Relaxed structures: R-3m RbHoO2(10-14) on Fd-3m Si(111)

2 cells of RbHoO2(10-14) on 4 of Si(111), with [1-210] along [1-21]; the film is strained by +1.1% and −3.5% in the plane and +0.6% along its normal. The learned potential PET-MAD placed the film on the substrate, for up to three pairs of terminations. DFT then relaxed up to 6 Å on each side of the interface, with the rest of the substrate held and the rest of the film rigid, and the same atoms of each slab alone.

The interface (4 H, 16 Ho, 32 O, 16 Rb and 64 Si atoms), relaxed in r2SCAN+rVV10:
132
Lattice="0 6.6516 0 -7.6806 0 0 0 0 60.48" pbc="T T F"
H -7.669 0.006 7.533
H -3.829 0.006 7.533
H -5.749 3.332 7.533
H -1.909 3.332 7.533
Si -7.672 0.004 9.027
Si -3.832 0.004 9.027
Si -5.752 3.33 9.027
Si -1.912 3.33 9.027
Si -5.753 1.111 9.783
Si -1.913 1.111 9.783
Si -7.673 4.437 9.783
Si -3.833 4.437 9.783
Si -5.751 1.112 12.132
Si -1.911 1.112 12.132
Si -7.671 4.438 12.132
Si -3.831 4.438 12.132
Si -7.671 2.22 12.911
Si -3.831 2.22 12.911
Si -5.751 5.546 12.911
Si -1.911 5.546 12.911
Si -3.84 2.217 15.258
Si 0 2.217 15.258
Si -5.76 5.543 15.258
Si -1.92 5.543 15.258
Si -3.84 0 16.042
Si 0 0 16.042
Si -5.76 3.326 16.042
Si -1.92 3.326 16.042
Si -3.84 0 18.394
Si 0 0 18.394
Si -5.76 3.326 18.394
Si -1.92 3.326 18.394
Si -5.76 1.109 19.178
Si -1.92 1.109 19.178
Si -3.84 4.434 19.178
Si 0 4.434 19.178
Si -5.76 1.109 21.529
Si -1.92 1.109 21.529
Si -3.84 4.434 21.529
Si 0 4.434 21.529
Si -3.84 2.217 22.313
Si 0 2.217 22.313
Si -5.76 5.543 22.313
Si -1.92 5.543 22.313
Si -3.84 2.217 24.665
Si 0 2.217 24.665
Si -5.76 5.543 24.665
Si -1.92 5.543 24.665
Si -3.84 0 25.449
Si 0 0 25.449
Si -5.76 3.326 25.449
Si -1.92 3.326 25.449
Si -3.894 0.005 27.833
Si -5.722 3.333 27.808
Si -1.911 3.316 27.779
Si 0 6.629 27.808
Si -1.931 1.089 28.517
Si -7.668 4.391 28.56
Si -3.786 4.44 28.622
Si -5.827 1.152 28.658
Si -2.049 1.125 30.846
Si -7.561 4.42 30.902
Si -5.887 1.171 31.039
Si -3.751 4.436 30.99
Si -5.678 5.578 31.672
Si -1.727 5.586 31.676
Si -3.884 2.201 31.813
Si -0.306 2.267 31.895
O -1.449 5.639 33.377
O -0.823 2.311 33.574
Rb -6.103 3.848 34.241
Rb -6.139 0.61 34.318
Ho -2.601 0.69 34.29
Ho -2.603 3.933 34.292
O -3.858 5.635 34.831
O -3.919 2.314 34.97
O -2.187 3.971 36.539
O -2.19 0.644 36.557
Rb -7.52 2.302 36.961
Rb -7.518 5.619 37.007
Ho -3.735 5.63 37.032
Ho -3.714 2.304 37.086
O -5.227 0.63 37.356
O -5.227 3.977 37.358
O -3.75 2.291 39.363
O -3.75 5.617 39.363
Ho -5.279 0.646 39.622
Rb -1.44 0.647 39.623
Ho -5.279 3.972 39.622
Rb -1.44 3.973 39.623
O -6.81 2.328 39.882
O -6.81 5.654 39.882
O -5.329 0.628 41.921
O -5.329 3.954 41.921
Ho -6.858 2.309 42.18
Rb -3.019 2.31 42.182
Ho -6.858 5.635 42.18
Rb -3.019 5.636 42.182
O -0.709 0.665 42.44
O -0.709 3.991 42.44
O -6.908 2.291 44.48
O -6.908 5.617 44.48
Rb -4.598 0.647 44.74
Ho -0.756 0.646 44.739
Rb -4.598 3.973 44.74
Ho -0.756 3.972 44.739
O -2.287 2.328 44.998
O -2.287 5.654 44.998
O -0.806 0.628 47.038
O -0.806 3.954 47.038
Rb -6.177 2.31 47.298
Ho -2.335 2.309 47.297
Rb -6.177 5.636 47.298
Ho -2.335 5.635 47.297
O -3.866 0.665 47.557
O -3.866 3.991 47.557
O -2.404 2.318 49.613
O -2.404 5.644 49.613
Ho -3.891 0.654 49.902
Rb -0.157 0.652 49.904
Ho -3.891 3.98 49.902
Rb -0.157 3.978 49.904
O -5.456 2.317 50.11
O -5.456 5.643 50.11
O -4.048 0.652 52.2
O -4.048 3.978 52.2
Ho -5.635 2.317 52.303
Ho -5.635 5.643 52.303
O -7.063 0.652 52.569
O -7.063 3.978 52.569
Rb -1.746 2.316 52.867
Rb -1.746 5.642 52.867

The strained slab of R-3m RbHoO2(10-14) alone (16 Ho, 32 O and 16 Rb atoms), relaxed in r2SCAN+rVV10:
64
Lattice="0 6.6516 0 -7.6806 0 0 0 0 32" pbc="T T F"
Rb -5.898 0.622 6.715
Rb -5.898 3.948 6.715
O -0.614 2.285 6.961
O -0.614 5.611 6.961
Ho -2.028 0.622 7.232
Ho -2.028 3.948 7.232
O -3.595 2.285 7.32
O -3.595 5.611 7.32
O -2.202 0.622 9.386
O -2.202 3.948 9.386
Rb -7.497 2.286 9.609
Ho -3.759 2.285 9.598
Rb -7.497 5.612 9.609
Ho -3.759 5.611 9.598
O -5.238 0.623 9.858
O -5.238 3.948 9.858
O -3.784 2.275 11.902
O -3.784 5.601 11.902
Ho -5.313 0.63 12.161
Rb -1.474 0.631 12.162
Ho -5.313 3.956 12.161
Rb -1.474 3.957 12.162
O -6.844 2.312 12.42
O -6.844 5.638 12.42
O -5.363 0.613 14.46
O -5.363 3.938 14.46
Ho -6.892 2.293 14.719
Rb -3.053 2.294 14.72
Ho -6.892 5.619 14.719
Rb -3.053 5.62 14.72
O -0.742 0.649 14.979
O -0.742 3.975 14.979
O -6.942 2.275 17.018
O -6.942 5.601 17.018
Rb -4.632 0.631 17.279
Ho -0.79 0.63 17.277
Rb -4.632 3.957 17.279
Ho -0.79 3.956 17.277
O -2.321 2.312 17.537
O -2.321 5.638 17.537
O -0.84 0.613 19.577
O -0.84 3.938 19.577
Rb -6.21 2.294 19.837
Ho -2.369 2.293 19.836
Rb -6.21 5.62 19.837
Ho -2.369 5.619 19.836
O -3.9 0.649 20.096
O -3.9 3.975 20.096
O -2.438 2.302 22.152
O -2.438 5.628 22.152
Ho -3.925 0.638 22.441
Rb -0.191 0.636 22.443
Ho -3.925 3.964 22.441
Rb -0.191 3.962 22.443
O -5.489 2.301 22.649
O -5.489 5.627 22.649
O -4.081 0.636 24.738
O -4.081 3.962 24.738
Ho -5.668 2.301 24.841
Ho -5.668 5.627 24.841
O -7.096 0.636 25.108
O -7.096 3.962 25.108
Rb -1.78 2.3 25.406
Rb -1.78 5.626 25.406
